Relaxed structures from a DFT study of these cases:
- dicarbonyl(cyclopentadienyl)(ethyl)ruthenium adsorbed on Cu2O(100) with 5.6 bridging OH per nm² (a model of copper's native oxide)
- the reaction RuCpEt(CO)2 → Ru(C5H5)(CO)2* + Et* (RuCpEt(CO)2 = dicarbonyl(cyclopentadienyl)(ethyl)ruthenium) on Cu2O(100) with 5.6 bridging OH per nm² (a model of copper's native oxide)
- the reaction O-H* + RuCpEt(CO)2 → O-RuEt(CO)2* + CpH (RuCpEt(CO)2 = dicarbonyl(cyclopentadienyl)(ethyl)ruthenium) on Cu2O(100) with 5.6 bridging OH per nm² (a model of copper's native oxide)
- the reaction RuCpEt(CO)2 → C9H9O2Ru* + H* (by C-H scission; RuCpEt(CO)2 = dicarbonyl(cyclopentadienyl)(ethyl)ruthenium) on Cu2O(100) with 5.6 bridging OH per nm² (a model of copper's native oxide)
- the reaction O-H* + RuCpEt(CO)2 → O-Ru(C5H5)(CO)2* + C2H6 (RuCpEt(CO)2 = dicarbonyl(cyclopentadienyl)(ethyl)ruthenium) on Cu2O(100) with 5.6 bridging OH per nm² (a model of copper's native oxide)
- the reaction RuCpEt(CO)2 → Ru(C5H5)Et(CO)* + CO (RuCpEt(CO)2 = dicarbonyl(cyclopentadienyl)(ethyl)ruthenium) on Cu2O(100) with 5.6 bridging OH per nm² (a model of copper's native oxide)

They can include metastable forms and reference structures, such as a clean host or a free molecule. Learned potentials proposed many of the starting structures, and made any amorphous part.

A slab (Cu64H16O40), relaxed in r2SCAN+rVV10 with the first 56 atoms held:
120
Lattice="11.9648 0 0 0 11.9648 0 0 0 30" pbc="T T F"
H 2.984 0.804 6.008
H 8.967 0.816 6.012
H 5.975 3.802 6.002
H 11.955 3.81 6.005
H 2.991 6.791 6.003
H 8.97 6.787 6
H -0.001 9.783 6.015
H 5.982 9.79 6.003
O 5.976 2.989 6.521
O 11.957 2.994 6.521
O 2.989 5.976 6.522
O 8.971 5.975 6.521
O 5.98 8.975 6.521
O 11.962 8.967 6.53
O 2.984 11.954 6.526
O 8.966 11.963 6.525
Cu 1.565 0.014 7.71
Cu 4.402 0.014 7.711
Cu 7.549 0.019 7.712
Cu 10.384 0.017 7.71
Cu 1.411 3.013 7.706
Cu 4.558 3.011 7.706
Cu 7.394 3.013 7.707
Cu 10.54 3.014 7.707
Cu 1.57 6.001 7.706
Cu 4.406 5.999 7.708
Cu 7.552 5.999 7.706
Cu 10.388 6.001 7.708
Cu 1.416 8.988 7.714
Cu 4.563 8.997 7.706
Cu 7.397 8.995 7.708
Cu 10.542 8.988 7.713
O 5.975 0.001 8.656
O 2.984 2.988 8.651
O 8.967 2.99 8.653
O 5.98 5.982 8.652
O 11.962 5.983 8.652
O 2.992 8.972 8.655
O 8.968 8.971 8.656
O 11.957 11.963 8.655
Cu 2.983 1.487 9.714
Cu 5.978 1.505 9.71
Cu 8.969 1.488 9.714
Cu 11.958 1.503 9.708
Cu 2.985 4.491 9.708
Cu 5.98 4.481 9.716
Cu 8.97 4.493 9.71
Cu 11.96 4.482 9.714
Cu 2.989 7.469 9.715
Cu 5.978 7.486 9.708
Cu 8.969 7.469 9.718
Cu 11.961 7.485 9.71
Cu 2.986 10.476 9.71
Cu 5.977 10.464 9.718
Cu 8.969 10.476 9.71
Cu 11.958 10.46 9.715
O 5.977 2.99 10.791
O 11.962 2.99 10.789
O 2.988 5.977 10.791
O 8.958 5.978 10.794
O 5.988 8.97 10.79
O 11.96 8.97 10.792
O 2.984 11.962 10.791
O 8.975 11.962 10.789
Cu 1.492 2.982 11.859
Cu 4.488 2.989 11.868
Cu 7.47 2.983 11.863
Cu 10.473 2.984 11.866
Cu 1.493 5.974 11.862
Cu 4.471 5.97 11.878
Cu 7.469 5.976 11.874
Cu 10.45 5.971 11.869
Cu 1.495 8.969 11.855
Cu 4.499 8.967 11.865
Cu 7.478 8.96 11.869
Cu 10.475 8.964 11.873
Cu 1.497 11.958 11.871
Cu 4.48 11.954 11.859
Cu 7.486 11.957 11.863
Cu 10.465 11.958 11.864
O 2.987 2.983 12.93
O 8.972 2.978 12.925
O 5.97 5.977 12.94
O 11.955 5.971 12.927
O 2.995 8.968 12.919
O 8.977 8.96 12.935
O 5.984 11.95 12.918
O 11.961 11.955 12.931
Cu 3.007 1.408 13.872
Cu 8.985 1.407 13.874
Cu 5.981 1.552 13.87
Cu 11.957 1.57 13.867
Cu 0.005 4.401 13.881
Cu 5.971 4.399 13.879
Cu 2.991 4.549 13.887
Cu 8.979 4.548 13.875
Cu 3.007 7.397 13.869
Cu 8.972 7.386 13.878
Cu 0.029 7.54 13.879
Cu 5.992 7.549 13.887
Cu 0.01 10.376 13.867
Cu 6.009 10.385 13.875
Cu 3.008 10.539 13.868
Cu 8.986 10.535 13.878
O 5.922 2.969 15.049
O 11.938 2.981 15.066
O 3.049 5.979 15.055
O 8.94 5.965 15.059
O 0.012 8.962 15.062
O 5.969 8.975 15.063
O 2.971 11.954 15.057
O 8.953 11.955 15.062
H 0.796 2.954 15.572
H 6.707 2.971 15.61
H 2.263 5.993 15.613
H 9.743 5.969 15.594
H 0.838 8.993 15.56
H 6.769 8.969 15.602
H 3.779 11.954 15.584
H 9.76 11.956 15.591

A slab (C9Cu64H26O42Ru), relaxed in r2SCAN+rVV10 with the first 56 atoms held:
142
Lattice="11.9648 0 0 0 11.9648 0 0 0 30" pbc="T T F"
H 2.984 0.804 6.008
H 8.967 0.816 6.012
H 5.975 3.802 6.002
H 11.955 3.81 6.005
H 2.991 6.791 6.003
H 8.97 6.787 6
H -0.001 9.783 6.015
H 5.982 9.79 6.003
O 5.976 2.989 6.521
O 11.957 2.994 6.521
O 2.989 5.976 6.522
O 8.971 5.975 6.521
O 5.98 8.975 6.521
O 11.962 8.967 6.53
O 2.984 11.954 6.526
O 8.966 11.963 6.525
Cu 1.565 0.014 7.71
Cu 4.402 0.014 7.711
Cu 7.549 0.019 7.712
Cu 10.384 0.017 7.71
Cu 1.411 3.013 7.706
Cu 4.558 3.011 7.706
Cu 7.394 3.013 7.707
Cu 10.54 3.014 7.707
Cu 1.57 6.001 7.706
Cu 4.406 5.999 7.708
Cu 7.552 5.999 7.706
Cu 10.388 6.001 7.708
Cu 1.416 8.988 7.714
Cu 4.563 8.997 7.706
Cu 7.397 8.995 7.708
Cu 10.542 8.988 7.713
O 5.975 0.001 8.656
O 2.984 2.988 8.651
O 8.967 2.99 8.653
O 5.98 5.982 8.652
O 11.962 5.983 8.652
O 2.992 8.972 8.655
O 8.968 8.971 8.656
O 11.957 11.963 8.655
Cu 2.983 1.487 9.714
Cu 5.978 1.505 9.71
Cu 8.969 1.488 9.714
Cu 11.958 1.503 9.708
Cu 2.985 4.491 9.708
Cu 5.98 4.481 9.716
Cu 8.97 4.493 9.71
Cu 11.96 4.482 9.714
Cu 2.989 7.469 9.715
Cu 5.978 7.486 9.708
Cu 8.969 7.469 9.718
Cu 11.961 7.485 9.71
Cu 2.986 10.476 9.71
Cu 5.977 10.464 9.718
Cu 8.969 10.476 9.71
Cu 11.958 10.46 9.715
O 2.967 -0.001 10.772
O 0.116 2.988 10.8
O 5.863 2.986 10.788
O 2.969 5.981 10.784
O 8.951 5.979 10.793
O 0.069 8.97 10.798
O 5.946 8.972 10.798
O 8.961 11.96 10.789
Cu 7.418 2.963 11.766
Cu 10.506 2.97 11.753
Cu 1.439 5.987 11.804
Cu 4.492 6.004 11.807
Cu 7.438 5.973 11.847
Cu 7.475 8.95 11.832
Cu 10.522 8.949 11.844
Cu 1.486 11.926 11.842
Cu 4.446 11.915 11.844
Cu 7.445 11.93 11.838
Cu 10.475 11.919 11.837
Cu 4.426 3.131 11.946
Cu 10.453 5.972 11.857
Cu 1.547 8.888 11.907
Cu 4.485 8.889 11.928
Cu 1.566 3.151 11.956
O 8.963 2.952 12.76
O 11.951 5.95 12.931
O 5.938 5.965 12.928
O 9.001 8.931 12.875
O 0.01 11.899 12.914
O 5.935 11.895 12.899
O 3.01 8.804 13.033
O 3.01 3.361 13.084
Cu 8.936 1.377 13.736
Cu 8.921 4.521 13.745
Cu 2.923 10.538 13.706
Cu 6.086 1.515 13.81
Cu 11.689 1.511 13.802
Cu 2.971 1.694 13.81
Cu 6.18 4.335 13.764
Cu 2.917 7.124 13.829
Cu 8.956 7.353 13.819
Cu 6.115 7.556 13.84
Cu 8.978 10.516 13.81
Cu 11.671 4.387 13.861
Cu 11.956 7.496 13.916
Cu 0.009 10.332 13.871
Cu 6.085 10.341 13.858
H 3.02 4.636 14.02
O 2.714 5.418 14.589
O 2.844 0.116 14.751
O 11.193 2.919 14.883
O 6.293 2.931 14.986
O 8.853 5.916 14.99
O 8.893 11.95 14.976
O 6.269 8.948 15.069
O 11.884 8.929 15.075
H 7.196 2.883 15.331
H 3.519 0.06 15.438
H 7.189 8.98 15.367
H 9.699 0.017 15.506
H 9.645 5.889 15.543
H 11.708 2.97 15.7
H 0.675 8.959 15.672
Cu 1.569 4.665 15.93
H 6.604 5.853 15.943
C 3.357 8.108 15.952
O 3.234 9.263 15.973
H 1.217 1.623 16.431
Ru 3.632 6.348 16.517
H 5.147 3.735 16.715
C 5.858 5.846 16.727
C 1.792 6.339 17.112
C 5.111 4.711 17.179
C 1.48 2.181 17.335
H 2.573 2.215 17.357
C 0.879 3.591 17.375
H 11.746 3.56 17.419
H 5.851 7.961 17.425
C 5.485 6.951 17.538
O 0.909 6.748 17.749
H 1.158 1.577 18.193
H 1.17 4.088 18.306
C 4.315 5.103 18.276
C 4.512 6.51 18.491
H 3.628 4.471 18.818
H 4.064 7.107 19.271

A slab (C9Cu64H26O42Ru), relaxed in r2SCAN+rVV10 with the first 56 atoms held:
142
Lattice="11.9648 0 0 0 11.9648 0 0 0 30" pbc="T T F"
H 2.984 0.804 6.008
H 8.967 0.816 6.012
H 5.975 3.802 6.002
H 11.955 3.81 6.005
H 2.991 6.791 6.003
H 8.97 6.787 6
H -0.001 9.783 6.015
H 5.982 9.79 6.003
O 5.976 2.989 6.521
O 11.957 2.994 6.521
O 2.989 5.976 6.522
O 8.971 5.975 6.521
O 5.98 8.975 6.521
O 11.962 8.967 6.53
O 2.984 11.954 6.526
O 8.966 11.963 6.525
Cu 1.565 0.014 7.71
Cu 4.402 0.014 7.711
Cu 7.549 0.019 7.712
Cu 10.384 0.017 7.71
Cu 1.411 3.013 7.706
Cu 4.558 3.011 7.706
Cu 7.394 3.013 7.707
Cu 10.54 3.014 7.707
Cu 1.57 6.001 7.706
Cu 4.406 5.999 7.708
Cu 7.552 5.999 7.706
Cu 10.388 6.001 7.708
Cu 1.416 8.988 7.714
Cu 4.563 8.997 7.706
Cu 7.397 8.995 7.708
Cu 10.542 8.988 7.713
O 5.975 0.001 8.656
O 2.984 2.988 8.651
O 8.967 2.99 8.653
O 5.98 5.982 8.652
O 11.962 5.983 8.652
O 2.992 8.972 8.655
O 8.968 8.971 8.656
O 11.957 11.963 8.655
Cu 2.983 1.487 9.714
Cu 5.978 1.505 9.71
Cu 8.969 1.488 9.714
Cu 11.958 1.503 9.708
Cu 2.985 4.491 9.708
Cu 5.98 4.481 9.716
Cu 8.97 4.493 9.71
Cu 11.96 4.482 9.714
Cu 2.989 7.469 9.715
Cu 5.978 7.486 9.708
Cu 8.969 7.469 9.718
Cu 11.961 7.485 9.71
Cu 2.986 10.476 9.71
Cu 5.977 10.464 9.718
Cu 8.969 10.476 9.71
Cu 11.958 10.46 9.715
O 6.003 2.991 10.787
O 11.951 2.992 10.778
O 2.958 5.975 10.792
O 9.034 5.977 10.792
O 0.006 8.971 10.798
O 5.995 8.969 10.793
O 2.928 11.96 10.791
O 8.96 11.963 10.789
Cu 1.478 2.957 11.839
Cu 4.496 2.952 11.836
Cu 4.487 5.964 11.822
Cu 4.436 11.945 11.841
Cu 7.437 11.955 11.825
Cu 7.497 3 11.859
Cu 10.485 2.984 11.873
Cu 1.491 6.026 11.908
Cu 7.533 5.978 11.85
Cu 10.506 6.029 11.899
Cu 1.486 8.974 11.888
Cu 4.487 8.964 11.851
Cu 7.498 8.956 11.864
Cu 10.508 8.99 11.909
Cu 1.447 11.941 11.887
Cu 10.423 11.936 11.902
O 2.983 2.899 12.878
O 8.996 2.991 12.931
O 6.008 5.959 12.868
O 2.995 8.954 12.933
O 8.996 8.984 12.943
O 5.94 11.95 12.894
O 0.013 6.108 13.009
O 11.918 11.916 12.967
Cu 5.941 1.568 13.838
Cu 5.975 4.395 13.832
Cu 3.071 4.467 13.814
Cu 3.092 7.329 13.8
Cu 5.952 7.521 13.833
Cu 5.927 10.367 13.839
Cu 8.722 10.575 13.827
Cu 3.034 1.362 13.878
Cu 8.75 1.429 13.855
Cu 0.059 1.557 13.855
Cu 0.066 4.486 13.871
Cu 9.043 4.553 13.882
Cu 9.045 7.39 13.859
Cu 0.204 10.37 13.936
Cu 3.05 10.537 13.876
Cu 0.068 7.667 14
O 8.414 0.02 14.99
O 0.083 3.015 14.99
O 5.888 2.989 15.028
O 3.127 5.89 14.973
O 5.845 8.937 15.009
O 9.02 5.974 15.051
O 3.084 11.937 15.095
O 0.329 9.051 15.272
H 0.9 3.005 15.504
H 3.955 5.884 15.471
H 3.943 11.945 15.537
H 6.675 2.977 15.586
H 9.815 5.973 15.6
H 1.269 8.933 15.563
H 6.616 8.939 15.593
H 9.069 0.005 15.701
H 10.964 11.433 15.734
H 3.38 8.366 16.087
O 8.532 8.848 16.429
C 9.664 9.014 16.634
H 1.098 0.137 16.829
C 11.017 11.381 16.833
C 2.621 8.458 16.855
H 1.752 6.413 16.973
H 11.842 1.371 17.16
H 10.052 11.694 17.247
C 0.154 0.325 17.343
Ru 11.352 9.339 17.271
C 1.792 7.421 17.36
H 2.797 10.591 17.417
C 2.34 9.625 17.575
H 0.316 0.213 18.417
C 1.022 7.938 18.412
C 1.353 9.333 18.551
C 10.589 9.593 18.903
H 0.423 7.359 19.099
H 1.156 9.942 19.422
O 10.095 9.779 19.926

A slab (C4Cu64H20O42Ru), relaxed in r2SCAN+rVV10 with the first 56 atoms held:
131
Lattice="11.9648 0 0 0 11.9648 0 0 0 30" pbc="T T F"
H 2.984 0.804 6.008
H 8.967 0.816 6.012
H 5.975 3.802 6.002
H 11.955 3.81 6.005
H 2.991 6.791 6.003
H 8.97 6.787 6
H -0.001 9.783 6.015
H 5.982 9.79 6.003
O 5.976 2.989 6.521
O 11.957 2.994 6.521
O 2.989 5.976 6.522
O 8.971 5.975 6.521
O 5.98 8.975 6.521
O 11.962 8.967 6.53
O 2.984 11.954 6.526
O 8.966 11.963 6.525
Cu 1.565 0.014 7.71
Cu 4.402 0.014 7.711
Cu 7.549 0.019 7.712
Cu 10.384 0.017 7.71
Cu 1.411 3.013 7.706
Cu 4.558 3.011 7.706
Cu 7.394 3.013 7.707
Cu 10.54 3.014 7.707
Cu 1.57 6.001 7.706
Cu 4.406 5.999 7.708
Cu 7.552 5.999 7.706
Cu 10.388 6.001 7.708
Cu 1.416 8.988 7.714
Cu 4.563 8.997 7.706
Cu 7.397 8.995 7.708
Cu 10.542 8.988 7.713
O 5.975 0.001 8.656
O 2.984 2.988 8.651
O 8.967 2.99 8.653
O 5.98 5.982 8.652
O 11.962 5.983 8.652
O 2.992 8.972 8.655
O 8.968 8.971 8.656
O 11.957 11.963 8.655
Cu 2.983 1.487 9.714
Cu 5.978 1.505 9.71
Cu 8.969 1.488 9.714
Cu 11.958 1.503 9.708
Cu 2.985 4.491 9.708
Cu 5.98 4.481 9.716
Cu 8.97 4.493 9.71
Cu 11.96 4.482 9.714
Cu 2.989 7.469 9.715
Cu 5.978 7.486 9.708
Cu 8.969 7.469 9.718
Cu 11.961 7.485 9.71
Cu 2.986 10.476 9.71
Cu 5.977 10.464 9.718
Cu 8.969 10.476 9.71
Cu 11.958 10.46 9.715
O 0.015 2.99 10.788
O 5.962 2.99 10.787
O 2.986 5.976 10.793
O 8.956 5.98 10.794
O 6.016 8.971 10.792
O 11.944 8.97 10.786
O 2.991 11.963 10.794
O 8.94 11.96 10.79
Cu 10.44 0.034 11.841
Cu 10.479 2.992 11.849
Cu 1.5 8.972 11.819
Cu 4.499 8.973 11.832
Cu 10.434 8.966 11.83
Cu 1.486 0.028 11.854
Cu 1.498 2.984 11.878
Cu 4.484 2.983 11.877
Cu 7.455 2.992 11.853
Cu 1.487 5.946 11.864
Cu 10.452 5.944 11.855
Cu 4.479 5.987 11.874
Cu 7.477 5.996 11.878
Cu 7.474 8.968 11.918
Cu 7.47 11.944 11.885
Cu 4.479 11.955 11.88
O 11.934 0.065 12.901
O 2.995 2.976 12.949
O 8.967 2.994 12.892
O 11.942 5.909 12.923
O 5.985 6.007 12.94
O 2.995 8.976 12.882
O 8.986 8.968 12.969
O 5.981 11.943 12.951
Cu 2.927 7.407 13.847
Cu 0.124 7.508 13.82
Cu 0.109 10.414 13.773
Cu 2.931 1.408 13.898
Cu 8.967 1.44 13.862
Cu 5.959 1.561 13.88
Cu 11.934 1.604 13.902
Cu 5.961 4.425 13.874
Cu 11.932 4.368 13.917
Cu 8.952 4.548 13.864
Cu 2.958 4.551 13.888
Cu 5.806 7.562 13.896
Cu 5.788 10.382 13.893
Cu 2.902 10.537 13.857
Cu 9.051 7.426 13.98
Cu 9.064 10.525 13.954
O 0.374 8.979 14.83
O 5.893 2.995 15.041
O 2.837 5.988 15.034
O 8.907 0.037 15.052
O 11.855 2.979 15.132
O 8.888 5.941 15.066
O 5.554 8.971 15.051
O 2.782 11.946 15.055
H 6.668 2.997 15.615
H 3.588 6.016 15.64
H 9.627 0.087 15.693
H 0.679 2.981 15.689
H 9.613 5.873 15.699
H 3.524 11.917 15.671
H 6.222 8.997 15.75
Ru 10.586 8.976 15.803
H 11.469 11.338 16.317
C 8.867 9.197 16.438
O 7.799 9.335 16.872
H 1.433 9.855 16.952
C 11.342 10.522 17.045
C 10.787 7.691 17.065
C 0.703 10.189 17.69
H 10.592 10.818 17.779
O 10.875 6.849 17.853
H 1.111 11.076 18.19
H 0.596 9.409 18.446

A slab (C9Cu64H26O42Ru), relaxed in r2SCAN+rVV10 with the first 56 atoms held:
142
Lattice="11.9648 0 0 0 11.9648 0 0 0 30" pbc="T T F"
H 2.984 0.804 6.008
H 8.967 0.816 6.012
H 5.975 3.802 6.002
H 11.955 3.81 6.005
H 2.991 6.791 6.003
H 8.97 6.787 6
H -0.001 9.783 6.015
H 5.982 9.79 6.003
O 5.976 2.989 6.521
O 11.957 2.994 6.521
O 2.989 5.976 6.522
O 8.971 5.975 6.521
O 5.98 8.975 6.521
O 11.962 8.967 6.53
O 2.984 11.954 6.526
O 8.966 11.963 6.525
Cu 1.565 0.014 7.71
Cu 4.402 0.014 7.711
Cu 7.549 0.019 7.712
Cu 10.384 0.017 7.71
Cu 1.411 3.013 7.706
Cu 4.558 3.011 7.706
Cu 7.394 3.013 7.707
Cu 10.54 3.014 7.707
Cu 1.57 6.001 7.706
Cu 4.406 5.999 7.708
Cu 7.552 5.999 7.706
Cu 10.388 6.001 7.708
Cu 1.416 8.988 7.714
Cu 4.563 8.997 7.706
Cu 7.397 8.995 7.708
Cu 10.542 8.988 7.713
O 5.975 0.001 8.656
O 2.984 2.988 8.651
O 8.967 2.99 8.653
O 5.98 5.982 8.652
O 11.962 5.983 8.652
O 2.992 8.972 8.655
O 8.968 8.971 8.656
O 11.957 11.963 8.655
Cu 2.983 1.487 9.714
Cu 5.978 1.505 9.71
Cu 8.969 1.488 9.714
Cu 11.958 1.503 9.708
Cu 2.985 4.491 9.708
Cu 5.98 4.481 9.716
Cu 8.97 4.493 9.71
Cu 11.96 4.482 9.714
Cu 2.989 7.469 9.715
Cu 5.978 7.486 9.708
Cu 8.969 7.469 9.718
Cu 11.961 7.485 9.71
Cu 2.986 10.476 9.71
Cu 5.977 10.464 9.718
Cu 8.969 10.476 9.71
Cu 11.958 10.46 9.715
O 0.036 2.99 10.786
O 5.986 2.988 10.793
O 2.982 5.981 10.778
O 8.986 5.978 10.788
O 0.09 8.969 10.8
O 5.9 8.969 10.797
O 2.981 11.963 10.79
O 8.898 11.962 10.786
Cu 10.501 2.983 11.848
Cu 7.481 5.944 11.84
Cu 4.477 5.956 11.836
Cu 10.487 5.988 11.849
Cu 7.437 8.956 11.815
Cu 10.519 8.959 11.816
Cu 1.448 11.945 11.814
Cu 10.407 11.942 11.829
Cu 4.445 0.006 11.909
Cu 1.53 2.986 11.868
Cu 4.506 2.963 11.885
Cu 7.492 2.979 11.855
Cu 1.5 6.002 11.855
Cu 1.547 9.069 11.941
Cu 7.412 11.937 11.876
Cu 4.462 9.068 11.955
O 8.98 8.958 12.824
O 9.005 2.981 12.911
O 5.973 5.911 12.887
O 0.015 6.003 12.923
O 11.91 11.912 12.881
O 3.017 2.944 12.953
O 5.936 11.915 12.984
O 3.005 9.242 13.076
Cu 2.758 1.221 13.669
Cu 8.984 1.393 13.84
Cu 11.915 1.558 13.785
Cu 2.998 4.559 13.82
Cu 9.025 4.565 13.847
Cu 9.008 7.398 13.803
Cu 6.146 7.493 13.791
Cu 2.94 7.569 13.835
Cu 8.973 10.51 13.81
Cu 6.193 1.547 13.86
Cu 6.097 4.366 13.872
Cu 11.962 4.421 13.85
Cu 11.916 7.57 13.876
Cu 6.11 10.322 13.888
Cu 11.863 10.346 13.852
Cu 2.876 10.813 14.097
O 2.918 6.053 14.872
O 11.878 2.971 14.989
O 8.989 5.999 15.015
O 6.224 8.863 15.045
O 8.909 11.92 15.008
O 6.212 2.957 15.062
O 11.768 8.967 15.08
C 2.645 0.243 15.39
H 7.056 3.006 15.527
H 9.793 6.016 15.549
H 3.667 6.153 15.498
H 7.094 8.875 15.466
H 0.698 2.936 15.551
H 9.683 11.907 15.584
H 0.562 8.931 15.677
H 4.648 1.177 15.825
H 0.503 11.795 15.982
C 3.617 1.034 16.118
C 1.437 0.328 16.211
H 5.23 7.705 16.23
H 5.389 10.713 16.44
O 4.831 6.937 16.678
H 4.134 7.31 17.227
O 2.187 8.408 17.176
C 1.673 1.138 17.342
C 3.037 1.58 17.287
C 2.551 9.506 17.287
C 5.127 10.768 17.499
Ru 3.033 11.265 17.483
H 5.902 0.819 17.81
H 5.274 9.771 17.918
H 3.524 2.237 17.992
H 0.959 1.379 18.115
H 7.056 11.498 18.136
C 5.999 11.777 18.223
C 3.055 11.05 19.317
H 5.766 11.835 19.289
O 3.055 10.923 20.46

A slab (Cu64H16O40), relaxed in r2SCAN+rVV10 with the first 56 atoms held:
120
Lattice="11.9648 0 0 0 11.9648 0 0 0 30" pbc="T T F"
H 2.984 0.804 6.008
H 8.967 0.816 6.012
H 5.975 3.802 6.002
H 11.955 3.81 6.005
H 2.991 6.791 6.003
H 8.97 6.787 6
H -0.001 9.783 6.015
H 5.982 9.79 6.003
O 5.976 2.989 6.521
O 11.957 2.994 6.521
O 2.989 5.976 6.522
O 8.971 5.975 6.521
O 5.98 8.975 6.521
O 11.962 8.967 6.53
O 2.984 11.954 6.526
O 8.966 11.963 6.525
Cu 1.565 0.014 7.71
Cu 4.402 0.014 7.711
Cu 7.549 0.019 7.712
Cu 10.384 0.017 7.71
Cu 1.411 3.013 7.706
Cu 4.558 3.011 7.706
Cu 7.394 3.013 7.707
Cu 10.54 3.014 7.707
Cu 1.57 6.001 7.706
Cu 4.406 5.999 7.708
Cu 7.552 5.999 7.706
Cu 10.388 6.001 7.708
Cu 1.416 8.988 7.714
Cu 4.563 8.997 7.706
Cu 7.397 8.995 7.708
Cu 10.542 8.988 7.713
O 5.975 0.001 8.656
O 2.984 2.988 8.651
O 8.967 2.99 8.653
O 5.98 5.982 8.652
O 11.962 5.983 8.652
O 2.992 8.972 8.655
O 8.968 8.971 8.656
O 11.957 11.963 8.655
Cu 2.983 1.487 9.714
Cu 5.978 1.505 9.71
Cu 8.969 1.488 9.714
Cu 11.958 1.503 9.708
Cu 2.985 4.491 9.708
Cu 5.98 4.481 9.716
Cu 8.97 4.493 9.71
Cu 11.96 4.482 9.714
Cu 2.989 7.469 9.715
Cu 5.978 7.486 9.708
Cu 8.969 7.469 9.718
Cu 11.961 7.485 9.71
Cu 2.986 10.476 9.71
Cu 5.977 10.464 9.718
Cu 8.969 10.476 9.71
Cu 11.958 10.46 9.715
O 5.98 2.99 10.791
O 11.958 2.99 10.788
O 2.99 5.977 10.789
O 8.967 5.978 10.793
O 5.979 8.971 10.791
O 11.955 8.97 10.792
O 2.986 11.962 10.791
O 8.971 11.962 10.79
Cu 1.487 2.984 11.86
Cu 4.489 2.983 11.866
Cu 7.473 2.987 11.865
Cu 10.47 2.988 11.868
Cu 1.499 5.977 11.864
Cu 4.482 5.981 11.863
Cu 7.479 5.98 11.871
Cu 10.462 5.975 11.863
Cu 1.485 8.97 11.862
Cu 4.489 8.97 11.867
Cu 7.47 8.968 11.866
Cu 10.466 8.968 11.871
Cu 1.497 11.962 11.869
Cu 4.481 11.959 11.862
Cu 7.482 11.959 11.868
Cu 10.463 11.963 11.864
O 11.961 0.002 12.93
O 2.987 2.981 12.924
O 8.97 2.987 12.931
O -0.001 5.974 12.925
O 5.979 5.985 12.932
O 2.986 8.973 12.925
O 8.967 8.968 12.934
O 5.981 11.956 12.927
Cu 3 1.411 13.875
Cu 8.977 1.414 13.877
Cu 0.002 1.574 13.878
Cu 5.984 1.567 13.87
Cu 0.004 4.402 13.875
Cu 5.982 4.41 13.874
Cu 2.981 4.555 13.868
Cu 8.994 4.559 13.878
Cu 2.98 7.398 13.868
Cu 8.995 7.395 13.88
Cu 0.003 7.55 13.868
Cu 5.976 7.556 13.881
Cu -0.001 10.392 13.873
Cu 5.977 10.385 13.877
Cu 3 10.545 13.874
Cu 8.98 10.542 13.879
O 5.946 2.987 15.053
O 11.931 2.989 15.067
O 2.934 5.976 15.05
O 8.971 5.977 15.064
O 5.933 8.972 15.069
O 11.928 8.969 15.053
O 2.966 11.96 15.064
O 8.941 11.961 15.063
H 0.774 2.989 15.596
H 6.75 2.987 15.587
H 3.733 5.977 15.592
H 9.783 5.977 15.587
H 0.768 8.97 15.586
H 6.738 8.973 15.603
H 3.774 11.959 15.592
H 9.746 11.962 15.595
